Relaxed structures from a DFT study of these cases:
- a single Cu adatom on bare GaN(10-10)
- a 2-atom Cu cluster on bare GaN(10-10)
- a 3-atom Cu cluster on bare GaN(10-10)
- a 4-atom Cu cluster on bare GaN(10-10)
- a 5-atom Cu cluster on bare GaN(10-10)
- a 6-atom Cu cluster on bare GaN(10-10)

They can include metastable forms and reference structures, such as a clean host or a free molecule. Learned potentials proposed many of the starting structures, and made any amorphous part.

A slab (Cu5Ga48N48, net moment 1 μB), relaxed in r2SCAN+rVV10 with the first 48 atoms held:
101
Lattice="10.8451 0 0 -4.9375 9.0948 0 0 0 27.6" pbc="T T F"
N 8.517 0.959 2
N 0.464 2.475 2
N 3.256 3.991 2
N 6.048 5.507 2
N -2.005 7.022 2
N 0.787 8.538 2
Ga 1.319 0.9 2.248
Ga 4.111 2.416 2.248
Ga 6.903 3.932 2.248
Ga -1.15 5.448 2.248
Ga 1.642 6.964 2.248
Ga 4.434 8.479 2.248
Ga 6.825 0.746 2.797
Ga -1.228 2.262 2.797
Ga 1.564 3.778 2.797
Ga 4.356 5.293 2.797
Ga -3.697 6.809 2.797
Ga -0.904 8.325 2.797
N 3.105 0.939 2.882
N 5.898 2.455 2.882
N -2.156 3.97 2.882
N 0.637 5.486 2.882
N 3.429 7.002 2.882
N -4.624 8.518 2.882
N 7.118 0.207 4.729
N -0.935 1.723 4.729
N 1.857 3.238 4.729
N 4.649 4.754 4.729
N -3.404 6.27 4.729
N -0.612 7.786 4.729
Ga -0.011 0.02 4.779
Ga 2.781 1.536 4.779
Ga 5.573 3.052 4.779
Ga -2.48 4.567 4.779
Ga 0.312 6.083 4.779
Ga 3.105 7.599 4.779
N 1.699 0.199 5.649
Ga 8.215 1.514 5.622
N 4.491 1.715 5.649
Ga 0.162 3.03 5.622
N 7.284 3.231 5.649
Ga 2.955 4.546 5.622
N -0.77 4.747 5.649
Ga 5.747 6.062 5.622
N 2.023 6.263 5.649
Ga -2.306 7.578 5.622
N 4.815 7.778 5.649
Ga 0.486 9.093 5.622
Ga 1.404 0.761 7.498
N 8.511 0.954 7.482
Ga 4.191 2.277 7.51
N 0.471 2.477 7.482
Ga 6.971 3.801 7.498
N 3.269 3.999 7.488
Ga -1.077 5.319 7.498
N 6.051 5.511 7.468
Ga 1.715 6.821 7.51
N -2.01 7.022 7.468
Ga 4.505 8.332 7.498
N 0.773 8.532 7.488
Ga -1.239 2.283 8.337
Ga 6.799 0.768 8.351
N 3.09 0.965 8.404
N 5.895 2.483 8.414
Ga 1.56 3.811 8.351
N -2.162 3.982 8.393
Ga 4.372 5.335 8.391
N 0.613 5.504 8.414
Ga -3.714 6.841 8.387
N 3.414 7.029 8.404
Ga -0.947 8.334 8.391
N -4.643 8.551 8.376
N -0.916 1.688 10.24
Ga -2.488 4.582 10.24
N -3.406 6.275 10.178
N 7.126 0.175 10.256
Ga 2.819 1.496 10.31
Ga 5.557 3.026 10.32
N 1.879 3.214 10.255
N 4.675 4.749 10.253
Ga 0.343 6.083 10.32
Ga 3.116 7.546 10.31
N -0.621 7.761 10.254
Ga -4.912 9.048 10.251
Ga 5.33 0.119 10.889
Ga 8.161 1.611 10.9
Ga 0.113 3.129 10.898
Ga 2.905 4.691 10.888
N 1.706 0.195 11.102
N 4.495 1.712 11.148
N 2.022 6.257 11.149
N 4.813 7.77 11.1
N 7.298 3.217 11.16
N -0.766 4.724 11.156
Ga 5.787 6.063 11.27
Ga -2.326 7.545 11.273
Cu 6.93 4.45 12.628
Cu -1.594 5.706 12.626
Cu 5.19 7.898 12.962
Cu -3.552 9.053 12.963
Cu -3.619 6.679 13.326

A slab (Cu5Ga48N48, net moment 1 μB), relaxed in r2SCAN+rVV10 with the first 48 atoms held:
101
Lattice="10.8451 0 0 -4.9375 9.0948 0 0 0 27.6" pbc="T T F"
N 8.517 0.959 2
N 0.464 2.475 2
N 3.256 3.991 2
N 6.048 5.507 2
N -2.005 7.022 2
N 0.787 8.538 2
Ga 1.319 0.9 2.248
Ga 4.111 2.416 2.248
Ga 6.903 3.932 2.248
Ga -1.15 5.448 2.248
Ga 1.642 6.964 2.248
Ga 4.434 8.479 2.248
Ga 6.825 0.746 2.797
Ga -1.228 2.262 2.797
Ga 1.564 3.778 2.797
Ga 4.356 5.293 2.797
Ga -3.697 6.809 2.797
Ga -0.904 8.325 2.797
N 3.105 0.939 2.882
N 5.898 2.455 2.882
N -2.156 3.97 2.882
N 0.637 5.486 2.882
N 3.429 7.002 2.882
N -4.624 8.518 2.882
N 7.118 0.207 4.729
N -0.935 1.723 4.729
N 1.857 3.238 4.729
N 4.649 4.754 4.729
N -3.404 6.27 4.729
N -0.612 7.786 4.729
Ga -0.011 0.02 4.779
Ga 2.781 1.536 4.779
Ga 5.573 3.052 4.779
Ga -2.48 4.567 4.779
Ga 0.312 6.083 4.779
Ga 3.105 7.599 4.779
N 1.699 0.199 5.649
Ga 8.215 1.514 5.622
N 4.491 1.715 5.649
Ga 0.162 3.03 5.622
N 7.284 3.231 5.649
Ga 2.955 4.546 5.622
N -0.77 4.747 5.649
Ga 5.747 6.062 5.622
N 2.023 6.263 5.649
Ga -2.306 7.578 5.622
N 4.815 7.778 5.649
Ga 0.486 9.093 5.622
Ga 1.392 0.757 7.509
N 8.514 0.961 7.469
Ga 4.179 2.269 7.497
N 0.45 2.469 7.489
Ga 6.987 3.794 7.494
N 3.251 3.987 7.483
Ga -1.07 5.31 7.51
N 6.057 5.51 7.48
Ga 1.712 6.826 7.503
N -1.992 7.034 7.498
Ga 4.508 8.351 7.497
N 0.787 8.538 7.47
Ga 4.344 5.324 8.334
Ga 6.809 0.772 8.372
N 3.093 0.961 8.404
Ga 9.577 2.275 8.39
N 5.882 2.483 8.369
Ga 1.534 3.808 8.352
N 8.67 3.997 8.404
N 0.622 5.518 8.41
Ga -3.704 6.844 8.355
N 3.427 7.024 8.384
Ga -0.885 8.361 8.404
N 6.198 8.538 8.417
N 7.121 0.197 10.168
Ga 5.604 3.004 10.231
N 4.674 4.726 10.229
Ga 0.018 0.017 10.32
Ga 2.778 1.486 10.3
N 9.895 1.698 10.261
N 1.865 3.205 10.252
Ga -2.436 4.535 10.306
N -3.382 6.25 10.263
Ga 3.079 7.581 10.258
N -0.568 7.786 10.298
Ga 0.326 6.06 10.351
Ga 0.074 3.157 10.886
Ga 2.886 4.675 10.87
Ga 5.694 6.16 10.915
Ga -2.353 7.724 10.899
N 4.483 1.719 11.068
N 7.295 3.218 11.091
N -0.768 4.744 11.145
N 2.043 6.257 11.112
Ga 5.482 0.036 11.213
N 1.698 0.195 11.151
Ga 8.182 1.485 11.234
N 4.815 7.761 11.164
Cu 3.948 8.733 12.58
Cu 4.865 1.782 12.918
Cu 6.873 3.16 12.923
Cu 6.987 0.753 13.329
Cu 5.97 2.324 14.873

A slab (Cu5Ga48N48, net moment 1 μB), relaxed in r2SCAN+rVV10 with the first 48 atoms held:
101
Lattice="10.8451 0 0 -4.9375 9.0948 0 0 0 27.6" pbc="T T F"
N 8.517 0.959 2
N 0.464 2.475 2
N 3.256 3.991 2
N 6.048 5.507 2
N -2.005 7.022 2
N 0.787 8.538 2
Ga 1.319 0.9 2.248
Ga 4.111 2.416 2.248
Ga 6.903 3.932 2.248
Ga -1.15 5.448 2.248
Ga 1.642 6.964 2.248
Ga 4.434 8.479 2.248
Ga 6.825 0.746 2.797
Ga -1.228 2.262 2.797
Ga 1.564 3.778 2.797
Ga 4.356 5.293 2.797
Ga -3.697 6.809 2.797
Ga -0.904 8.325 2.797
N 3.105 0.939 2.882
N 5.898 2.455 2.882
N -2.156 3.97 2.882
N 0.637 5.486 2.882
N 3.429 7.002 2.882
N -4.624 8.518 2.882
N 7.118 0.207 4.729
N -0.935 1.723 4.729
N 1.857 3.238 4.729
N 4.649 4.754 4.729
N -3.404 6.27 4.729
N -0.612 7.786 4.729
Ga -0.011 0.02 4.779
Ga 2.781 1.536 4.779
Ga 5.573 3.052 4.779
Ga -2.48 4.567 4.779
Ga 0.312 6.083 4.779
Ga 3.105 7.599 4.779
N 1.699 0.199 5.649
Ga 8.215 1.514 5.622
N 4.491 1.715 5.649
Ga 0.162 3.03 5.622
N 7.284 3.231 5.649
Ga 2.955 4.546 5.622
N -0.77 4.747 5.649
Ga 5.747 6.062 5.622
N 2.023 6.263 5.649
Ga -2.306 7.578 5.622
N 4.815 7.778 5.649
Ga 0.486 9.093 5.622
Ga 1.406 0.764 7.511
N 8.518 0.956 7.483
Ga 4.176 2.274 7.498
N 0.487 2.489 7.493
Ga 6.972 3.805 7.485
N 3.256 3.991 7.475
Ga -1.067 5.316 7.499
N 6.046 5.511 7.461
Ga 1.708 6.816 7.511
N -2.005 7.022 7.475
Ga 4.514 8.332 7.506
N 0.762 8.527 7.493
Ga 6.81 0.746 8.339
Ga -1.219 2.274 8.339
N 3.102 0.972 8.43
N 5.897 2.459 8.38
Ga 1.582 3.82 8.41
N 8.686 3.973 8.381
Ga 4.332 5.339 8.36
N 0.61 5.506 8.432
Ga -3.722 6.855 8.36
N 3.401 7.04 8.391
Ga -0.95 8.334 8.41
N -4.641 8.562 8.391
Ga 5.568 3.045 10.21
Ga -2.471 4.569 10.211
N 4.662 4.741 10.161
N 7.447 6.253 10.161
N 7.122 0.17 10.259
Ga 2.756 1.478 10.344
N -0.907 1.698 10.258
N 1.893 3.236 10.299
Ga 0.374 6.072 10.344
Ga 3.136 7.515 10.328
N -0.63 7.753 10.3
Ga -4.897 9.042 10.329
Ga 5.346 0.093 10.912
Ga 8.169 1.6 10.873
Ga 0.126 3.147 10.911
Ga 5.715 6.123 11.031
N 7.294 3.21 11.11
N 4.825 7.758 11.106
N 1.706 0.17 11.153
N 4.505 1.723 11.182
Ga 2.993 4.635 11.238
N -0.784 4.739 11.184
N 2.043 6.238 11.153
Ga -2.402 7.596 11.237
Cu 4.309 3.049 12.58
Cu 6.733 4.243 12.613
Cu -1.79 5.628 12.58
Cu 4.71 5.274 13.219
Cu 6.969 6.5 13.221

A slab (Cu5Ga48N48, net moment 1 μB), relaxed in r2SCAN+rVV10 with the first 48 atoms held:
101
Lattice="10.8451 0 0 -4.9375 9.0948 0 0 0 27.6" pbc="T T F"
N 8.517 0.959 2
N 0.464 2.475 2
N 3.256 3.991 2
N 6.048 5.507 2
N -2.005 7.022 2
N 0.787 8.538 2
Ga 1.319 0.9 2.248
Ga 4.111 2.416 2.248
Ga 6.903 3.932 2.248
Ga -1.15 5.448 2.248
Ga 1.642 6.964 2.248
Ga 4.434 8.479 2.248
Ga 6.825 0.746 2.797
Ga -1.228 2.262 2.797
Ga 1.564 3.778 2.797
Ga 4.356 5.293 2.797
Ga -3.697 6.809 2.797
Ga -0.904 8.325 2.797
N 3.105 0.939 2.882
N 5.898 2.455 2.882
N -2.156 3.97 2.882
N 0.637 5.486 2.882
N 3.429 7.002 2.882
N -4.624 8.518 2.882
N 7.118 0.207 4.729
N -0.935 1.723 4.729
N 1.857 3.238 4.729
N 4.649 4.754 4.729
N -3.404 6.27 4.729
N -0.612 7.786 4.729
Ga -0.011 0.02 4.779
Ga 2.781 1.536 4.779
Ga 5.573 3.052 4.779
Ga -2.48 4.567 4.779
Ga 0.312 6.083 4.779
Ga 3.105 7.599 4.779
N 1.699 0.199 5.649
Ga 8.215 1.514 5.622
N 4.491 1.715 5.649
Ga 0.162 3.03 5.622
N 7.284 3.231 5.649
Ga 2.955 4.546 5.622
N -0.77 4.747 5.649
Ga 5.747 6.062 5.622
N 2.023 6.263 5.649
Ga -2.306 7.578 5.622
N 4.815 7.778 5.649
Ga 0.486 9.093 5.622
Ga 1.397 0.762 7.504
N 8.521 0.958 7.474
Ga 4.191 2.275 7.508
N 0.452 2.475 7.491
Ga 6.985 3.798 7.501
N 3.256 3.989 7.475
Ga -1.079 5.301 7.52
N 6.056 5.508 7.465
Ga 1.706 6.825 7.493
N -2.01 7.017 7.488
Ga 4.517 8.346 7.49
N 0.788 8.544 7.484
Ga 4.362 5.319 8.35
Ga 6.826 0.79 8.368
N 3.092 0.966 8.406
Ga 9.578 2.281 8.394
N 5.897 2.486 8.397
Ga 1.552 3.801 8.352
N 8.664 3.993 8.429
N 0.63 5.514 8.425
Ga 7.119 6.822 8.388
N 3.414 7.018 8.363
Ga -0.923 8.354 8.35
N 6.206 8.539 8.39
N 7.128 0.197 10.222
N 4.686 4.739 10.18
Ga 3.124 7.595 10.198
Ga 0.029 0.021 10.275
Ga 2.801 1.496 10.338
N 9.9 1.705 10.258
Ga 5.609 3.007 10.294
N 1.873 3.215 10.261
Ga 8.378 4.516 10.35
Ga 0.297 6.038 10.331
N 7.433 6.234 10.252
N -0.596 7.756 10.263
Ga 5.358 0.146 10.874
Ga 0.079 3.155 10.887
Ga 2.957 4.626 10.888
Ga -2.397 7.697 10.878
N 1.699 0.19 11.132
N 4.498 1.725 11.127
N 2.048 6.25 11.113
N 4.821 7.788 11.057
N 7.293 3.187 11.244
N -0.769 4.738 11.163
Ga 5.718 6.09 11.22
Ga 8.216 1.479 11.299
Cu 6.469 4.308 12.604
Cu 4.114 8.522 12.69
Cu 2.669 6.55 12.86
Cu 4.969 5.968 13.505
Cu 3.593 7.48 14.747

A slab (Cu5Ga48N48, net moment 1 μB), relaxed in r2SCAN+rVV10 with the first 48 atoms held:
101
Lattice="10.8451 0 0 -4.9375 9.0948 0 0 0 27.6" pbc="T T F"
N 8.517 0.959 2
N 0.464 2.475 2
N 3.256 3.991 2
N 6.048 5.507 2
N -2.005 7.022 2
N 0.787 8.538 2
Ga 1.319 0.9 2.248
Ga 4.111 2.416 2.248
Ga 6.903 3.932 2.248
Ga -1.15 5.448 2.248
Ga 1.642 6.964 2.248
Ga 4.434 8.479 2.248
Ga 6.825 0.746 2.797
Ga -1.228 2.262 2.797
Ga 1.564 3.778 2.797
Ga 4.356 5.293 2.797
Ga -3.697 6.809 2.797
Ga -0.904 8.325 2.797
N 3.105 0.939 2.882
N 5.898 2.455 2.882
N -2.156 3.97 2.882
N 0.637 5.486 2.882
N 3.429 7.002 2.882
N -4.624 8.518 2.882
N 7.118 0.207 4.729
N -0.935 1.723 4.729
N 1.857 3.238 4.729
N 4.649 4.754 4.729
N -3.404 6.27 4.729
N -0.612 7.786 4.729
Ga -0.011 0.02 4.779
Ga 2.781 1.536 4.779
Ga 5.573 3.052 4.779
Ga -2.48 4.567 4.779
Ga 0.312 6.083 4.779
Ga 3.105 7.599 4.779
N 1.699 0.199 5.649
Ga 8.215 1.514 5.622
N 4.491 1.715 5.649
Ga 0.162 3.03 5.622
N 7.284 3.231 5.649
Ga 2.955 4.546 5.622
N -0.77 4.747 5.649
Ga 5.747 6.062 5.622
N 2.023 6.263 5.649
Ga -2.306 7.578 5.622
N 4.815 7.778 5.649
Ga 0.486 9.093 5.622
Ga 1.388 0.762 7.503
N 8.529 0.97 7.498
Ga 4.185 2.287 7.498
N 0.464 2.474 7.469
Ga 6.978 3.788 7.51
N 3.254 3.993 7.468
Ga -1.081 5.301 7.497
N 6.035 5.5 7.49
Ga 1.727 6.824 7.495
N -2.01 7.018 7.483
Ga 4.513 8.34 7.512
N 0.796 8.541 7.48
Ga -0.917 8.355 8.335
Ga 6.819 0.779 8.356
N 3.104 0.96 8.384
Ga -1.207 2.296 8.405
N 5.876 2.475 8.417
Ga 1.549 3.802 8.372
N -2.167 3.991 8.405
Ga 4.316 5.304 8.392
N 0.622 5.514 8.37
Ga 7.119 6.839 8.353
N 3.41 7.026 8.407
N -4.64 8.548 8.411
N 1.86 3.227 10.167
Ga 0.346 6.032 10.234
N -0.585 7.754 10.23
N 7.141 0.182 10.265
Ga 2.756 1.516 10.258
N -0.89 1.723 10.3
Ga 5.602 3.045 10.321
Ga 8.365 4.515 10.302
N 4.636 4.726 10.265
N 7.451 6.234 10.252
Ga 3.149 7.562 10.31
Ga -4.934 9.091 10.354
Ga 5.371 0.094 10.91
Ga 8.171 1.657 10.9
Ga 5.66 6.186 10.888
Ga -2.374 7.704 10.87
N 1.722 0.191 11.114
N 7.283 3.223 11.149
N -0.775 4.748 11.07
N 2.035 6.245 11.096
N 4.818 7.773 11.147
N 4.494 1.692 11.162
Ga 0.227 3.064 11.223
Ga 2.921 4.51 11.239
Cu 3.623 2.653 12.584
Cu -0.407 4.811 12.923
Cu 1.622 6.166 12.933
Cu 1.704 3.754 13.318
Cu 0.716 5.317 14.883

A slab (Cu5Ga48N48, net moment 1 μB), relaxed in PBEsol with the first 48 atoms held:
101
Lattice="10.8451 0 0 -4.9375 9.0948 0 0 0 27.6" pbc="T T F"
N 8.517 0.959 2
N 0.464 2.475 2
N 3.256 3.991 2
N 6.048 5.507 2
N -2.005 7.022 2
N 0.787 8.538 2
Ga 1.319 0.9 2.248
Ga 4.111 2.416 2.248
Ga 6.903 3.932 2.248
Ga -1.15 5.448 2.248
Ga 1.642 6.964 2.248
Ga 4.434 8.479 2.248
Ga 6.825 0.746 2.797
Ga -1.228 2.262 2.797
Ga 1.564 3.778 2.797
Ga 4.356 5.293 2.797
Ga -3.697 6.809 2.797
Ga -0.904 8.325 2.797
N 3.105 0.939 2.882
N 5.898 2.455 2.882
N -2.156 3.97 2.882
N 0.637 5.486 2.882
N 3.429 7.002 2.882
N -4.624 8.518 2.882
N 7.118 0.207 4.729
N -0.935 1.723 4.729
N 1.857 3.238 4.729
N 4.649 4.754 4.729
N -3.404 6.27 4.729
N -0.612 7.786 4.729
Ga -0.011 0.02 4.779
Ga 2.781 1.536 4.779
Ga 5.573 3.052 4.779
Ga -2.48 4.567 4.779
Ga 0.312 6.083 4.779
Ga 3.105 7.599 4.779
N 1.699 0.199 5.649
Ga 8.215 1.514 5.622
N 4.491 1.715 5.649
Ga 0.162 3.03 5.622
N 7.284 3.231 5.649
Ga 2.955 4.546 5.622
N -0.77 4.747 5.649
Ga 5.747 6.062 5.622
N 2.023 6.263 5.649
Ga -2.306 7.578 5.622
N 4.815 7.778 5.649
Ga 0.486 9.093 5.622
Ga 1.407 0.764 7.516
N 8.518 0.956 7.486
Ga 4.175 2.273 7.504
N 0.488 2.489 7.496
Ga 6.972 3.804 7.49
N 3.255 3.99 7.478
Ga -1.066 5.316 7.504
N 6.046 5.51 7.462
Ga 1.708 6.815 7.516
N -2.003 7.023 7.478
Ga 4.514 8.333 7.509
N 0.762 8.526 7.496
Ga 6.81 0.744 8.347
Ga -1.218 2.273 8.347
N 3.102 0.972 8.444
N 5.897 2.458 8.389
Ga 1.582 3.819 8.42
N 8.687 3.973 8.389
Ga 4.332 5.339 8.362
N 0.611 5.506 8.444
Ga -3.722 6.854 8.362
N 3.401 7.04 8.4
Ga -0.949 8.333 8.42
N -4.642 8.562 8.4
Ga 5.567 3.045 10.222
Ga -2.471 4.569 10.222
N 4.661 4.74 10.164
N 7.446 6.252 10.164
N 7.124 0.166 10.268
N -0.904 1.695 10.268
N 1.897 3.235 10.315
Ga 3.138 7.513 10.339
N -0.631 7.751 10.315
Ga -4.894 9.04 10.339
Ga 2.756 1.476 10.36
Ga 0.377 6.072 10.36
Ga 5.345 0.094 10.923
Ga 8.169 1.6 10.882
Ga 0.125 3.148 10.922
Ga 5.714 6.121 11.036
N 7.294 3.211 11.127
N 4.825 7.759 11.126
N 1.705 0.168 11.175
N 4.503 1.724 11.208
Ga 2.999 4.637 11.246
N -0.784 4.742 11.208
N 2.046 6.241 11.175
Ga -2.407 7.59 11.246
Cu 4.353 3.064 12.581
Cu 6.733 4.245 12.615
Cu -1.825 5.599 12.581
Cu 4.717 5.287 13.224
Cu 6.957 6.504 13.224

A slab (Cu5Ga48N48, net moment 1 μB), relaxed in rev-vdW-DF2 with the first 48 atoms held:
101
Lattice="10.8451 0 0 -4.9375 9.0948 0 0 0 27.6" pbc="T T F"
N 8.517 0.959 2
N 0.464 2.475 2
N 3.256 3.991 2
N 6.048 5.507 2
N -2.005 7.022 2
N 0.787 8.538 2
Ga 1.319 0.9 2.248
Ga 4.111 2.416 2.248
Ga 6.903 3.932 2.248
Ga -1.15 5.448 2.248
Ga 1.642 6.964 2.248
Ga 4.434 8.479 2.248
Ga 6.825 0.746 2.797
Ga -1.228 2.262 2.797
Ga 1.564 3.778 2.797
Ga 4.356 5.293 2.797
Ga -3.697 6.809 2.797
Ga -0.904 8.325 2.797
N 3.105 0.939 2.882
N 5.898 2.455 2.882
N -2.156 3.97 2.882
N 0.637 5.486 2.882
N 3.429 7.002 2.882
N -4.624 8.518 2.882
N 7.118 0.207 4.729
N -0.935 1.723 4.729
N 1.857 3.238 4.729
N 4.649 4.754 4.729
N -3.404 6.27 4.729
N -0.612 7.786 4.729
Ga -0.011 0.02 4.779
Ga 2.781 1.536 4.779
Ga 5.573 3.052 4.779
Ga -2.48 4.567 4.779
Ga 0.312 6.083 4.779
Ga 3.105 7.599 4.779
N 1.699 0.199 5.649
Ga 8.215 1.514 5.622
N 4.491 1.715 5.649
Ga 0.162 3.03 5.622
N 7.284 3.231 5.649
Ga 2.955 4.546 5.622
N -0.77 4.747 5.649
Ga 5.747 6.062 5.622
N 2.023 6.263 5.649
Ga -2.306 7.578 5.622
N 4.815 7.778 5.649
Ga 0.486 9.093 5.622
Ga 1.407 0.76 7.533
N 8.518 0.956 7.5
Ga 4.178 2.271 7.521
N 0.486 2.489 7.51
Ga 6.974 3.801 7.508
N 3.256 3.992 7.494
Ga -1.065 5.312 7.521
N 6.045 5.512 7.481
Ga 1.712 6.812 7.533
N -2.006 7.023 7.494
Ga 4.516 8.328 7.527
N 0.763 8.527 7.51
Ga 6.812 0.742 8.38
Ga -1.218 2.27 8.38
N 5.897 2.46 8.427
Ga 1.582 3.814 8.448
N 8.685 3.974 8.427
Ga 4.336 5.333 8.404
Ga 7.126 6.848 8.404
N 3.402 7.039 8.438
Ga -0.945 8.33 8.449
N -4.641 8.56 8.438
N 3.102 0.972 8.476
N 0.611 5.506 8.476
N 4.659 4.741 10.227
N 7.447 6.255 10.227
N 7.124 0.169 10.311
N -0.906 1.697 10.311
Ga 5.568 3.04 10.275
Ga -2.467 4.565 10.276
Ga 2.759 1.474 10.403
N 1.899 3.238 10.355
Ga 0.376 6.068 10.403
Ga 3.137 7.514 10.39
N -0.635 7.751 10.355
Ga -4.895 9.041 10.39
Ga 5.352 0.08 11.008
Ga 8.174 1.591 10.972
Ga 0.133 3.135 11.008
Ga 5.714 6.123 11.12
N 7.292 3.215 11.201
N 4.82 7.768 11.201
N 1.701 0.182 11.251
N 4.504 1.723 11.273
Ga 2.991 4.635 11.318
N -0.783 4.741 11.274
N 2.036 6.252 11.251
Ga -2.401 7.596 11.318
Cu 4.305 3.027 12.703
Cu 6.742 4.227 12.735
Cu -1.768 5.618 12.704
Cu 4.698 5.273 13.363
Cu 6.978 6.511 13.362

A slab (Cu5Ga48N48, net moment 1 μB), relaxed in PBEsol with the first 48 atoms held:
101
Lattice="10.8451 0 0 -4.9375 9.0948 0 0 0 27.6" pbc="T T F"
N 8.517 0.959 2
N 0.464 2.475 2
N 3.256 3.991 2
N 6.048 5.507 2
N -2.005 7.022 2
N 0.787 8.538 2
Ga 1.319 0.9 2.248
Ga 4.111 2.416 2.248
Ga 6.903 3.932 2.248
Ga -1.15 5.448 2.248
Ga 1.642 6.964 2.248
Ga 4.434 8.479 2.248
Ga 6.825 0.746 2.797
Ga -1.228 2.262 2.797
Ga 1.564 3.778 2.797
Ga 4.356 5.293 2.797
Ga -3.697 6.809 2.797
Ga -0.904 8.325 2.797
N 3.105 0.939 2.882
N 5.898 2.455 2.882
N -2.156 3.97 2.882
N 0.637 5.486 2.882
N 3.429 7.002 2.882
N -4.624 8.518 2.882
N 7.118 0.207 4.729
N -0.935 1.723 4.729
N 1.857 3.238 4.729
N 4.649 4.754 4.729
N -3.404 6.27 4.729
N -0.612 7.786 4.729
Ga -0.011 0.02 4.779
Ga 2.781 1.536 4.779
Ga 5.573 3.052 4.779
Ga -2.48 4.567 4.779
Ga 0.312 6.083 4.779
Ga 3.105 7.599 4.779
N 1.699 0.199 5.649
Ga 8.215 1.514 5.622
N 4.491 1.715 5.649
Ga 0.162 3.03 5.622
N 7.284 3.231 5.649
Ga 2.955 4.546 5.622
N -0.77 4.747 5.649
Ga 5.747 6.062 5.622
N 2.023 6.263 5.649
Ga -2.306 7.578 5.622
N 4.815 7.778 5.649
Ga 0.486 9.093 5.622
Ga 1.396 0.762 7.508
N 8.521 0.96 7.478
Ga 4.191 2.275 7.513
N 0.451 2.476 7.495
Ga 6.985 3.798 7.505
N 3.255 3.989 7.478
Ga -1.079 5.3 7.525
N 6.056 5.509 7.468
Ga 1.706 6.825 7.497
N -2.011 7.016 7.492
Ga 4.516 8.346 7.494
N 0.788 8.544 7.486
Ga 6.825 0.79 8.375
N 3.092 0.966 8.413
Ga 9.579 2.282 8.403
N 5.897 2.488 8.407
Ga 1.553 3.8 8.362
N 8.663 3.994 8.441
Ga 4.361 5.318 8.356
N 0.631 5.514 8.433
Ga 7.12 6.821 8.396
N 3.414 7.019 8.374
Ga -0.923 8.353 8.359
N 6.205 8.54 8.399
N 7.13 0.201 10.231
N 4.69 4.74 10.188
Ga 3.121 7.595 10.214
Ga 0.032 0.025 10.285
Ga 2.804 1.496 10.346
N 9.896 1.705 10.271
Ga 5.611 3.005 10.308
N 1.875 3.213 10.274
Ga 0.295 6.035 10.341
N 7.431 6.232 10.265
N -0.597 7.754 10.272
Ga 8.377 4.514 10.366
Ga 5.356 0.148 10.88
Ga 0.077 3.159 10.893
Ga 2.959 4.628 10.902
Ga -2.4 7.702 10.882
N 4.497 1.726 11.147
N 2.043 6.251 11.132
N 4.822 7.793 11.074
N 1.698 0.197 11.15
N -0.773 4.741 11.186
Ga 5.715 6.09 11.231
Ga 8.217 1.472 11.32
N 7.294 3.184 11.273
Cu 6.459 4.298 12.608
Cu 4.112 8.508 12.7
Cu 2.676 6.539 12.867
Cu 4.966 5.955 13.517
Cu 3.597 7.47 14.757

A slab (Cu5Ga48N48, net moment 1 μB), relaxed in rev-vdW-DF2 with the first 48 atoms held:
101
Lattice="10.8451 0 0 -4.9375 9.0948 0 0 0 27.6" pbc="T T F"
N 8.517 0.959 2
N 0.464 2.475 2
N 3.256 3.991 2
N 6.048 5.507 2
N -2.005 7.022 2
N 0.787 8.538 2
Ga 1.319 0.9 2.248
Ga 4.111 2.416 2.248
Ga 6.903 3.932 2.248
Ga -1.15 5.448 2.248
Ga 1.642 6.964 2.248
Ga 4.434 8.479 2.248
Ga 6.825 0.746 2.797
Ga -1.228 2.262 2.797
Ga 1.564 3.778 2.797
Ga 4.356 5.293 2.797
Ga -3.697 6.809 2.797
Ga -0.904 8.325 2.797
N 3.105 0.939 2.882
N 5.898 2.455 2.882
N -2.156 3.97 2.882
N 0.637 5.486 2.882
N 3.429 7.002 2.882
N -4.624 8.518 2.882
N 7.118 0.207 4.729
N -0.935 1.723 4.729
N 1.857 3.238 4.729
N 4.649 4.754 4.729
N -3.404 6.27 4.729
N -0.612 7.786 4.729
Ga -0.011 0.02 4.779
Ga 2.781 1.536 4.779
Ga 5.573 3.052 4.779
Ga -2.48 4.567 4.779
Ga 0.312 6.083 4.779
Ga 3.105 7.599 4.779
N 1.699 0.199 5.649
Ga 8.215 1.514 5.622
N 4.491 1.715 5.649
Ga 0.162 3.03 5.622
N 7.284 3.231 5.649
Ga 2.955 4.546 5.622
N -0.77 4.747 5.649
Ga 5.747 6.062 5.622
N 2.023 6.263 5.649
Ga -2.306 7.578 5.622
N 4.815 7.778 5.649
Ga 0.486 9.093 5.622
Ga 1.398 0.758 7.527
N 8.52 0.96 7.492
Ga 4.191 2.271 7.53
N 0.451 2.476 7.509
Ga 6.987 3.794 7.523
N 3.256 3.991 7.494
Ga -1.077 5.298 7.542
N 6.055 5.509 7.484
Ga 1.708 6.822 7.515
N -2.012 7.018 7.508
Ga 4.519 8.343 7.511
N 0.788 8.545 7.501
Ga 6.827 0.784 8.41
Ga 9.582 2.277 8.436
N 5.895 2.487 8.441
Ga 1.553 3.797 8.393
Ga 4.365 5.313 8.394
Ga 7.122 6.816 8.434
N 3.415 7.019 8.408
Ga -0.921 8.35 8.393
N 6.206 8.539 8.437
N 3.091 0.967 8.453
N 8.665 3.995 8.475
N 0.629 5.516 8.471
N 4.694 4.742 10.244
Ga 0.03 0.018 10.337
N 7.132 0.199 10.279
N 9.896 1.703 10.316
N 1.873 3.213 10.316
N 7.426 6.23 10.319
Ga 3.126 7.59 10.26
N -0.597 7.756 10.319
Ga 2.803 1.492 10.402
Ga 5.615 3.003 10.355
Ga 8.381 4.512 10.412
Ga 0.299 6.034 10.396
Ga 5.362 0.143 10.965
Ga 0.08 3.149 10.98
Ga 2.961 4.619 10.976
Ga -2.397 7.693 10.972
N 1.693 0.197 11.23
N 4.496 1.733 11.221
N 2.049 6.254 11.204
N 4.816 7.793 11.153
N 7.295 3.187 11.33
N -0.772 4.745 11.262
Ga 5.716 6.085 11.317
Ga 8.221 1.468 11.396
Cu 6.48 4.287 12.719
Cu 4.116 8.525 12.808
Cu 2.637 6.54 12.979
Cu 4.969 5.95 13.633
Cu 3.57 7.484 14.895
